Relaxed structures from a DFT study of BCl3 adsorbed on Si(100)-(2×1), with one F on each dimer atom

They can include metastable forms and reference structures, such as a clean host or a free molecule. Learned potentials proposed many of the starting structures, and made any amorphous part.

A slab (BCl3F8H16Si56), relaxed in r2SCAN+rVV10 with the first 32 atoms held:
84
Lattice="10.8715 0 0 0 10.8715 0 0 0 31" pbc="T T F"
H 0.805 0.805 5.004
H 6.24 0.804 5
H 1.912 1.912 5.004
H 7.35 1.914 5
H 3.523 3.523 5.004
H 8.957 3.522 5
H 4.63 4.63 5.004
H 10.068 4.632 5
H 0.804 6.24 5
H 6.241 6.241 5.004
H 7.348 7.348 5.004
H 1.914 7.35 5
H 3.522 8.957 5
H 8.959 8.959 5.004
H 4.632 10.068 5
H 10.066 10.066 5.004
Si 0 0 5.927
Si 5.436 0 5.927
Si 2.718 2.718 5.927
Si 8.154 2.718 5.927
Si 0 5.436 5.927
Si 5.436 5.436 5.927
Si 2.718 8.154 5.927
Si 8.154 8.154 5.927
Si 4.077 1.359 7.286
Si 9.513 1.359 7.286
Si 1.359 4.077 7.286
Si 6.795 4.077 7.286
Si 4.077 6.795 7.286
Si 9.513 6.795 7.286
Si 1.359 9.513 7.286
Si 6.795 9.513 7.286
Si 8.133 0.02 8.642
Si 5.456 2.698 8.643
Si 10.851 2.739 8.643
Si 8.173 5.417 8.644
Si 2.698 5.456 8.643
Si 0.02 8.133 8.643
Si 5.417 8.174 8.644
Si 2.739 10.852 8.642
Si 1.36 1.36 9.927
Si 4.08 4.079 9.929
Si 6.796 6.795 9.933
Si 9.509 9.51 9.927
Si 6.795 1.359 10.071
Si 9.512 4.078 10.07
Si 1.359 6.794 10.07
Si 4.077 9.514 10.07
Si 10.869 10.87 11.247
Si 2.721 2.72 11.252
Si 5.437 5.436 11.26
Si 8.154 8.154 11.262
Si 5.435 0.002 11.464
Si 8.154 2.719 11.463
Si 0 5.435 11.464
Si 2.717 8.155 11.46
Si 9.573 1.298 12.72
Si 4.016 1.42 12.727
Si 1.419 4.017 12.724
Si 6.738 4.131 12.734
Si 4.132 6.74 12.728
Si 9.459 6.851 12.734
Si 6.851 9.459 12.732
Si 1.297 9.573 12.717
Si 2.226 0.486 13.937
Si 0.5 2.216 13.929
Si 4.928 3.223 13.938
Si 3.217 4.937 13.934
Si 7.651 5.939 13.935
Si 5.938 7.652 13.934
Si 10.371 8.662 13.934
Si 8.658 10.372 13.934
F 0.015 2.692 15.386
F 5.316 2.834 15.443
F 2.822 5.344 15.432
F 8.039 5.551 15.44
F 5.55 8.038 15.438
F 10.765 8.281 15.44
F 8.269 10.768 15.436
F 2.701 10.858 15.379
Cl 2.546 2.48 17.349
Cl 0.387 0.371 17.572
B 0.949 1.996 17.869
Cl 10.815 3.122 18.724

A slab (BCl3F8H16Si56), relaxed in r2SCAN+rVV10 with the first 32 atoms held:
84
Lattice="10.8715 0 0 0 10.8715 0 0 0 31" pbc="T T F"
H 0.805 0.805 5.004
H 6.24 0.804 5
H 1.912 1.912 5.004
H 7.35 1.914 5
H 3.523 3.523 5.004
H 8.957 3.522 5
H 4.63 4.63 5.004
H 10.068 4.632 5
H 0.804 6.24 5
H 6.241 6.241 5.004
H 7.348 7.348 5.004
H 1.914 7.35 5
H 3.522 8.957 5
H 8.959 8.959 5.004
H 4.632 10.068 5
H 10.066 10.066 5.004
Si 0 0 5.927
Si 5.436 0 5.927
Si 2.718 2.718 5.927
Si 8.154 2.718 5.927
Si 0 5.436 5.927
Si 5.436 5.436 5.927
Si 2.718 8.154 5.927
Si 8.154 8.154 5.927
Si 4.077 1.359 7.286
Si 9.513 1.359 7.286
Si 1.359 4.077 7.286
Si 6.795 4.077 7.286
Si 4.077 6.795 7.286
Si 9.513 6.795 7.286
Si 1.359 9.513 7.286
Si 6.795 9.513 7.286
Si 8.136 0.019 8.641
Si 5.455 2.701 8.643
Si 10.852 2.736 8.643
Si 8.171 5.417 8.643
Si 2.699 5.457 8.642
Si 0.022 8.134 8.643
Si 5.415 8.173 8.643
Si 2.737 10.85 8.643
Si 1.357 1.355 9.931
Si 4.078 4.082 9.931
Si 6.79 6.793 9.933
Si 9.516 9.513 9.929
Si 6.795 1.358 10.064
Si 9.513 4.078 10.066
Si 1.364 6.798 10.07
Si 4.072 9.508 10.071
Si 2.718 2.719 11.249
Si 5.43 5.441 11.269
Si 8.155 8.154 11.25
Si 0.001 10.867 11.265
Si 8.152 2.718 11.455
Si 0.002 5.438 11.454
Si 2.719 8.151 11.475
Si 5.435 10.869 11.452
Si 9.564 1.305 12.725
Si 4.023 1.414 12.715
Si 1.415 4.022 12.718
Si 6.74 4.128 12.725
Si 9.459 6.852 12.719
Si 6.85 9.456 12.716
Si 1.3 9.562 12.745
Si 4.132 6.742 12.756
Si 2.211 0.517 13.915
Si 0.498 2.222 13.922
Si 4.936 3.211 13.928
Si 3.22 4.916 13.934
Si 7.661 5.932 13.922
Si 5.961 7.651 13.935
Si 10.348 8.659 13.936
Si 8.645 10.375 13.926
F 2.61 0.172 15.432
F 0.118 2.607 15.43
F 5.323 2.812 15.429
F 2.813 5.258 15.445
F 8.054 5.544 15.425
F 10.686 8.265 15.449
F 8.248 10.765 15.428
F 5.644 8.05 15.45
Cl 2.744 8 16.808
B 2.978 9.471 17.718
Cl 4.574 10.134 17.904
Cl 1.612 10.241 18.47

A slab (BCl3F8H16Si56), relaxed in r2SCAN+rVV10 with the first 32 atoms held:
84
Lattice="10.8715 0 0 0 10.8715 0 0 0 31" pbc="T T F"
H 0.805 0.805 5.004
H 6.24 0.804 5
H 1.912 1.912 5.004
H 7.35 1.914 5
H 3.523 3.523 5.004
H 8.957 3.522 5
H 4.63 4.63 5.004
H 10.068 4.632 5
H 0.804 6.24 5
H 6.241 6.241 5.004
H 7.348 7.348 5.004
H 1.914 7.35 5
H 3.522 8.957 5
H 8.959 8.959 5.004
H 4.632 10.068 5
H 10.066 10.066 5.004
Si 0 0 5.927
Si 5.436 0 5.927
Si 2.718 2.718 5.927
Si 8.154 2.718 5.927
Si 0 5.436 5.927
Si 5.436 5.436 5.927
Si 2.718 8.154 5.927
Si 8.154 8.154 5.927
Si 4.077 1.359 7.286
Si 9.513 1.359 7.286
Si 1.359 4.077 7.286
Si 6.795 4.077 7.286
Si 4.077 6.795 7.286
Si 9.513 6.795 7.286
Si 1.359 9.513 7.286
Si 6.795 9.513 7.286
Si 8.139 0.018 8.642
Si 5.452 2.704 8.643
Si 10.856 2.738 8.638
Si 8.174 5.42 8.643
Si 2.698 5.46 8.647
Si 0.024 8.134 8.649
Si 5.41 8.17 8.638
Si 2.736 10.844 8.642
Si 1.355 1.352 9.924
Si 4.077 4.085 9.937
Si 6.785 6.794 9.927
Si 9.517 9.514 9.937
Si 6.795 1.359 10.057
Si 9.54 4.099 10.06
Si 1.366 6.801 10.085
Si 4.052 9.481 10.069
Si 2.707 2.717 11.243
Si 8.146 8.15 11.247
Si 5.426 5.452 11.275
Si 0.012 10.867 11.27
Si 8.176 2.737 11.413
Si 5.418 10.849 11.413
Si 0.02 5.451 11.489
Si 2.708 8.137 11.521
Si 9.572 1.342 12.694
Si 4.013 1.38 12.67
Si 6.785 4.144 12.685
Si 9.456 6.875 12.735
Si 6.815 9.452 12.691
Si 1.442 4.019 12.75
Si 4.131 6.715 12.81
Si 1.291 9.572 12.789
Si 5.032 3.125 13.838
Si 2.219 0.533 13.94
Si 0.496 2.229 13.935
Si 3.327 4.794 13.946
Si 7.668 5.938 13.934
Si 10.255 8.753 13.911
Si 8.575 10.451 13.863
Si 5.96 7.652 13.953
F 0.76 6.3 15.087
F 5.458 2.688 15.319
F 0.091 2.614 15.436
F 8.064 5.533 15.432
F 8.186 10.834 15.369
F 2.653 0.233 15.453
F 5.635 8.073 15.465
F 10.402 8.529 15.506
Cl 3.147 4.788 16.017
Cl 2.467 8.095 16.038
B 1.199 6.895 16.196
Cl 0.508 6.472 17.723

A slab (BCl3F8H16Si56), relaxed in r2SCAN+rVV10 with the first 32 atoms held:
84
Lattice="10.8715 0 0 0 10.8715 0 0 0 31" pbc="T T F"
H 0.805 0.805 5.004
H 6.24 0.804 5
H 1.912 1.912 5.004
H 7.35 1.914 5
H 3.523 3.523 5.004
H 8.957 3.522 5
H 4.63 4.63 5.004
H 10.068 4.632 5
H 0.804 6.24 5
H 6.241 6.241 5.004
H 7.348 7.348 5.004
H 1.914 7.35 5
H 3.522 8.957 5
H 8.959 8.959 5.004
H 4.632 10.068 5
H 10.066 10.066 5.004
Si 0 0 5.927
Si 5.436 0 5.927
Si 2.718 2.718 5.927
Si 8.154 2.718 5.927
Si 0 5.436 5.927
Si 5.436 5.436 5.927
Si 2.718 8.154 5.927
Si 8.154 8.154 5.927
Si 4.077 1.359 7.286
Si 9.513 1.359 7.286
Si 1.359 4.077 7.286
Si 6.795 4.077 7.286
Si 4.077 6.795 7.286
Si 9.513 6.795 7.286
Si 1.359 9.513 7.286
Si 6.795 9.513 7.286
Si 8.134 0.019 8.642
Si 5.454 2.7 8.642
Si 10.853 2.737 8.643
Si 8.172 5.416 8.642
Si 2.699 5.458 8.643
Si 0.022 8.135 8.642
Si 5.415 8.173 8.645
Si 2.739 10.85 8.643
Si 1.361 1.356 9.928
Si 4.078 4.081 9.932
Si 6.792 6.791 9.931
Si 9.516 9.513 9.929
Si 6.79 1.356 10.065
Si 9.512 4.078 10.067
Si 1.366 6.803 10.069
Si 4.075 9.51 10.074
Si 8.155 8.151 11.25
Si 2.72 2.716 11.253
Si 5.43 5.441 11.268
Si 0.005 10.869 11.258
Si 0.003 5.445 11.45
Si 5.433 -0.001 11.463
Si 8.147 2.714 11.451
Si 2.718 8.158 11.478
Si 9.561 1.301 12.713
Si 4.018 1.415 12.732
Si 1.413 4.028 12.708
Si 6.737 4.124 12.723
Si 9.466 6.856 12.722
Si 6.855 9.453 12.718
Si 1.302 9.576 12.748
Si 4.132 6.743 12.753
Si 2.19 0.537 13.929
Si 0.48 2.238 13.91
Si 4.932 3.218 13.934
Si 3.213 4.923 13.931
Si 7.671 5.921 13.914
Si 5.973 7.634 13.923
Si 10.358 8.667 13.94
Si 8.646 10.378 13.93
F 0.093 2.631 15.414
F 5.321 2.831 15.439
F 2.795 5.276 15.435
F 8.053 5.54 15.423
F 10.723 8.28 15.45
F 2.53 0.23 15.462
F 5.676 7.992 15.463
Cl 8.119 0.016 15.855
F 2.986 8.345 15.944
B 3.611 8.368 17.108
Cl 4.306 9.854 17.684
Cl 3.686 6.912 18.054

A slab (BCl3F8H16Si56), relaxed in r2SCAN+rVV10 with the first 32 atoms held:
84
Lattice="10.8715 0 0 0 10.8715 0 0 0 31" pbc="T T F"
H 0.805 0.805 5.004
H 6.24 0.804 5
H 1.912 1.912 5.004
H 7.35 1.914 5
H 3.523 3.523 5.004
H 8.957 3.522 5
H 4.63 4.63 5.004
H 10.068 4.632 5
H 0.804 6.24 5
H 6.241 6.241 5.004
H 7.348 7.348 5.004
H 1.914 7.35 5
H 3.522 8.957 5
H 8.959 8.959 5.004
H 4.632 10.068 5
H 10.066 10.066 5.004
Si 0 0 5.927
Si 5.436 0 5.927
Si 2.718 2.718 5.927
Si 8.154 2.718 5.927
Si 0 5.436 5.927
Si 5.436 5.436 5.927
Si 2.718 8.154 5.927
Si 8.154 8.154 5.927
Si 4.077 1.359 7.286
Si 9.513 1.359 7.286
Si 1.359 4.077 7.286
Si 6.795 4.077 7.286
Si 4.077 6.795 7.286
Si 9.513 6.795 7.286
Si 1.359 9.513 7.286
Si 6.795 9.513 7.286
Si 8.133 0.024 8.643
Si 5.456 2.7 8.643
Si 10.848 2.738 8.643
Si 8.172 5.416 8.643
Si 2.701 5.456 8.643
Si 0.022 8.135 8.642
Si 5.416 8.172 8.644
Si 2.739 10.847 8.641
Si 1.355 1.352 9.92
Si 4.082 4.08 9.933
Si 6.793 6.792 9.932
Si 9.515 9.516 9.926
Si 6.795 1.364 10.072
Si 9.507 4.076 10.072
Si 1.363 6.797 10.069
Si 4.077 9.511 10.072
Si 2.713 2.711 11.236
Si 8.155 8.158 11.247
Si 0 0 11.259
Si 5.439 5.436 11.272
Si 5.435 0.003 11.46
Si 8.145 2.725 11.474
Si 0 5.438 11.453
Si 2.722 8.15 11.47
Si 9.568 1.306 12.729
Si 4.012 1.422 12.715
Si 1.417 4.013 12.7
Si 4.139 6.736 12.745
Si 9.458 6.857 12.713
Si 6.853 9.456 12.718
Si 1.305 9.569 12.731
Si 6.733 4.14 12.76
Si 2.215 0.508 13.928
Si 0.504 2.222 13.926
Si 4.911 3.218 13.946
Si 3.19 4.937 13.934
Si 7.672 5.95 13.945
Si 5.947 7.662 13.944
Si 10.368 8.655 13.927
Si 8.656 10.367 13.927
F 2.608 0.125 15.433
F 0.119 2.62 15.43
F 5.286 2.743 15.426
F 8.165 5.571 15.421
F 5.551 8.127 15.424
F 10.75 8.261 15.433
F 8.265 10.752 15.433
Cl 2.499 5.463 15.812
F 5.604 5.402 16.372
B 5.209 5.433 17.634
Cl 4.874 3.938 18.448
Cl 5.066 6.967 18.431
